Relaxed surfaces of Rh2LaCa2O7 (Cmc21)

Miller indices refer to the conventional cell with roughly a = 19.9 Å, b = 5.4 Å, c = 5.5 Å. A slab's termination, or an adsorbate's site, needn't be the most stable one. Unless it was free, the lattice is the bulk crystal's, which may come from another functional.

A (100) slab (8 Ca, 4 La, 28 O and 8 Rh atoms, net moment 3.9 μB), relaxed in r2SCAN+rVV10:
48
Lattice="5.3716 0 0 0 5.5854 0 0 0 33.571" pbc="T T F"
O 1.693 0.164 7.823
O 3.679 2.957 7.823
Ca 1.456 2.446 8.08
Ca 3.916 5.238 8.08
O 5.012 1.075 9.472
O 0.359 3.868 9.472
Rh 1.321 0.024 9.757
Rh 4.05 2.817 9.757
O 2.377 1.714 10.137
O 2.994 4.506 10.137
La 3.969 0.324 11.822
O 4.441 2.727 11.816
La 1.402 3.117 11.822
O 0.931 5.52 11.816
O 2.399 1.69 13.463
O 2.973 4.482 13.463
Rh 1.327 0.02 13.86
Rh 4.044 2.813 13.86
O 5.033 1.089 14.155
O 0.339 3.882 14.155
Ca 1.395 2.457 15.597
Ca 3.977 5.25 15.597
O 1.693 0.121 15.807
O 3.678 2.914 15.807
O 4.379 0.121 17.764
O 0.992 2.914 17.764
Ca 4.08 2.457 17.974
Ca 1.291 5.25 17.974
O 2.347 1.089 19.417
O 3.024 3.882 19.417
Rh 4.013 0.02 19.711
Rh 1.358 2.813 19.711
O 5.085 1.69 20.108
O 0.287 4.482 20.108
La 1.284 0.324 21.749
La 4.088 3.117 21.749
O 1.755 2.727 21.755
O 3.617 5.52 21.755
O 5.063 1.714 23.434
O 0.309 4.506 23.434
Rh 4.007 0.024 23.814
Rh 1.364 2.817 23.814
O 2.327 1.075 24.099
O 3.045 3.868 24.099
Ca 4.142 2.446 25.491
Ca 1.23 5.238 25.491
O 4.378 0.164 25.748
O 0.993 2.957 25.748
